Relaxed point defects in Co2As2O7 (P21/c)

Each is one defect in a periodic cell, named by the atoms that it adds and removes. Nearby atoms may have rearranged, and its site needn't be the most stable one. Unless it was free, the lattice is the bulk crystal's, which may come from another functional.

One O vacancy (As16Co16O55), relaxed in r2SCAN+U:
87
Lattice="0 8.6182 0 4.0584 0 -8.6119 -6.3478 0 -17.3993" pbc="T T T"
O -2.524 0.784 -25.076
O -2.313 3.496 -24.438
O -2.049 6.273 -24.257
As -2.841 2.003 -23.975
O -2.076 1.452 -22.506
As -0.929 2.02 -21.333
O -1.898 6.65 -21.308
O -1.359 3.547 -20.787
Co -3.024 5.021 -20.767
O -4.548 3.556 -20.72
O -1.162 0.813 -20.195
Co -2.688 8.158 -20.217
O -4.169 0.887 -19.912
O -4.111 6.58 -19.886
As -4.832 2.354 -19.58
Co -0.581 3.904 -18.86
O -2.194 5.06 -18.797
Co -0.296 0.7 -18.266
O -1.888 7.809 -18.296
O -4.204 3.031 -18.059
O -1.523 2.395 -17.747
As -2.36 6.321 -17.7
O -3.896 6.351 -17.015
As -2.982 2.454 -16.905
Co -5.097 4.688 -16.703
O -1.23 5.75 -16.511
O 0.687 0.855 -16.388
O -3.486 0.96 -16.352
Co -5.084 7.964 -16.324
O -3.264 3.753 -15.842
O 0.911 3.543 -15.608
O 1.103 6.384 -15.426
As 0.34 2.035 -15.254
As -0.532 6.365 -15.027
O -1.309 2.057 -14.895
O -1.092 7.862 -14.631
Co -2.685 0.429 -14.508
O -4.255 7.876 -14.463
Co -2.235 3.625 -14.002
O -0.941 5.183 -13.895
O 1.019 1.426 -13.758
O -3.463 2.033 -13.439
As -4.384 6.453 -13.45
As 2.214 1.967 -12.612
O 1.243 6.595 -12.566
O -3.361 7.309 -12.161
O -1.362 3.502 -12.092
O 1.756 3.447 -11.969
Co 0.047 4.997 -11.976
O 2.051 0.694 -11.522
Co 0.418 8.159 -11.439
O -1.082 0.832 -11.342
O -0.944 6.6 -11.13
As -1.685 2.311 -10.946
As -2.597 6.679 -10.759
O -3.306 2.291 -10.509
O -3.126 5.167 -10.318
Co 2.595 3.858 -10.109
O 0.993 5.039 -10.081
Co 2.906 0.651 -9.572
O -2.876 7.847 -9.572
O 1.275 7.762 -9.57
O -0.959 2.941 -9.48
O 1.687 2.288 -9.05
As 0.785 6.284 -8.959
As 0.177 2.346 -8.308
O -0.712 6.336 -8.194
O 1.923 5.688 -7.799
O -0.313 0.866 -7.69
Co -1.928 7.976 -7.714
O 0.006 3.604 -7.205
Co -1.608 4.783 -7.141
As 2.695 6.294 -6.343
O 1.892 2.034 -6.101
O 2.107 7.782 -5.922
Co 0.577 0.439 -5.841
O -1.031 7.9 -5.689
Co 0.868 3.649 -5.256
O -0.781 5.148 -5.266
O 2.342 5.096 -5.221
O -0.349 2.011 -4.768
As -1.278 6.614 -4.634
O -0.227 7.045 -3.326
As 0.669 6.59 -1.912
O -0.124 2.276 -1.795
O 0.188 5.111 -1.235
O 0.336 7.84 -0.859
